Relaxed structures: P-3m1 TiSe2(0001) on P4/mmm TaRu(101)

5 cells of TiSe2(0001) on 4 of TaRu(101), with [1-100] along [010]; the film is strained by +2.5% and −0.9% in the plane and −0.1% along its normal. The learned potential PET-MAD placed the film on the substrate, for up to three pairs of terminations. DFT then relaxed up to 6 Å on each side of the interface, with the rest of the substrate held and the rest of the film rigid, and the same atoms of each slab alone.

The interface (24 Ru, 20 Se, 24 Ta and 10 Ti atoms), relaxed in r2SCAN+rVV10:
78
Lattice="-6.0837 0 0 -3.0418 -9.0917 0 0 0 35.84" pbc="T T F"
Ta -6.083 -6.053 6.653
Ta -3.041 -6.053 6.653
Ta -6.083 -1.507 6.653
Ta -3.041 -1.507 6.653
Ru -7.602 -8.322 6.864
Ru -4.56 -8.322 6.864
Ru -4.56 -3.776 6.864
Ru -1.518 -3.776 6.864
Ta -6.084 -8.327 8.904
Ta -3.042 -8.327 8.904
Ru -7.606 -6.051 8.917
Ru -4.564 -6.051 8.917
Ta -6.084 -3.781 8.904
Ta -3.042 -3.781 8.904
Ru -4.565 -1.505 8.917
Ru -1.523 -1.505 8.917
Ru -7.605 -8.379 11.183
Ru -4.563 -8.379 11.183
Ta -6.084 -6.106 11.183
Ta -3.042 -6.106 11.183
Ru -4.563 -3.833 11.183
Ru -1.521 -3.833 11.183
Ta -6.084 -1.56 11.183
Ta -3.042 -1.56 11.183
Ru -7.601 -6.16 13.293
Ru -4.56 -6.162 13.286
Ru -4.559 -1.612 13.288
Ru -1.518 -1.618 13.293
Ta -6.087 -8.494 13.53
Ta -3.047 -8.494 13.53
Ta -3.043 -3.952 13.529
Ta -6.082 -3.945 13.531
Ta -3.029 -6.672 15.641
Ta -3.027 -2.105 15.634
Ta -6.071 -6.656 15.66
Ta -6.071 -2.125 15.664
Ru -4.567 -8.982 15.831
Ru -4.573 -4.455 15.839
Ru -1.497 -4.457 15.849
Ru -7.611 -9.008 15.853
Ru -1.508 -2.196 17.741
Ru -4.555 -6.753 17.784
Ru -7.588 -6.659 17.753
Ru -4.55 -2.182 17.79
Ta -2.962 -4.435 17.958
Ta -3.054 -9.015 18.093
Ta -6.091 -8.941 18.081
Ta -6.054 -4.424 18.26
Se -7.779 -7.908 20.052
Se -1.709 -0.895 20.103
Se -4.782 -6.177 20.215
Se -4.787 -2.596 20.243
Se -1.858 -4.395 20.333
Ti -5.742 -7.857 21.825
Ti -5.82 -4.395 21.756
Ti -2.884 -2.658 21.947
Ti -5.81 -0.997 21.866
Ti -2.841 -6.117 21.956
Se -3.742 -8.097 23.221
Se -3.765 -0.682 23.21
Se -6.822 -6.224 23.329
Se -3.831 -4.406 23.419
Se -6.846 -2.614 23.36
Se -7.814 -8.043 26.345
Se -4.773 -6.225 26.345
Se -1.731 -4.407 26.345
Se -4.773 -2.588 26.345
Se -1.731 -0.77 26.345
Ti -5.777 -8.056 27.855
Ti -2.735 -6.238 27.855
Ti -5.777 -4.42 27.855
Ti -2.735 -2.601 27.855
Ti -5.777 -0.783 27.855
Se -3.73 -8.046 29.361
Se -6.772 -6.227 29.361
Se -3.73 -4.409 29.361
Se -6.772 -2.591 29.361
Se -3.73 -0.772 29.361

The strained slab of P-3m1 TiSe2(0001) alone (20 Se and 10 Ti atoms), relaxed in r2SCAN+rVV10:
30
Lattice="-6.0837 0 0 -3.0418 -9.0917 0 0 0 22.4" pbc="T T F"
Se -7.896 -8.084 6.588
Se -4.853 -6.265 6.588
Se -1.812 -4.447 6.587
Se -4.853 -2.628 6.587
Se -1.812 -0.809 6.587
Ti -5.846 -8.091 8.099
Ti -2.802 -6.27 8.098
Ti -5.844 -4.452 8.096
Ti -2.803 -2.634 8.098
Ti -5.846 -0.815 8.098
Se -3.812 -8.078 9.605
Se -6.854 -6.259 9.605
Se -3.812 -4.441 9.604
Se -6.854 -2.623 9.604
Se -3.812 -0.805 9.605
Se -7.838 -8.077 12.67
Se -4.797 -6.259 12.67
Se -1.755 -4.44 12.67
Se -4.797 -2.622 12.67
Se -1.755 -0.804 12.67
Ti -5.801 -8.09 14.181
Ti -2.759 -6.272 14.181
Ti -5.801 -4.453 14.181
Ti -2.759 -2.635 14.181
Ti -5.801 -0.817 14.181
Se -3.754 -8.079 15.686
Se -6.796 -6.261 15.686
Se -3.754 -4.443 15.686
Se -6.796 -2.624 15.686
Se -3.754 -0.806 15.686
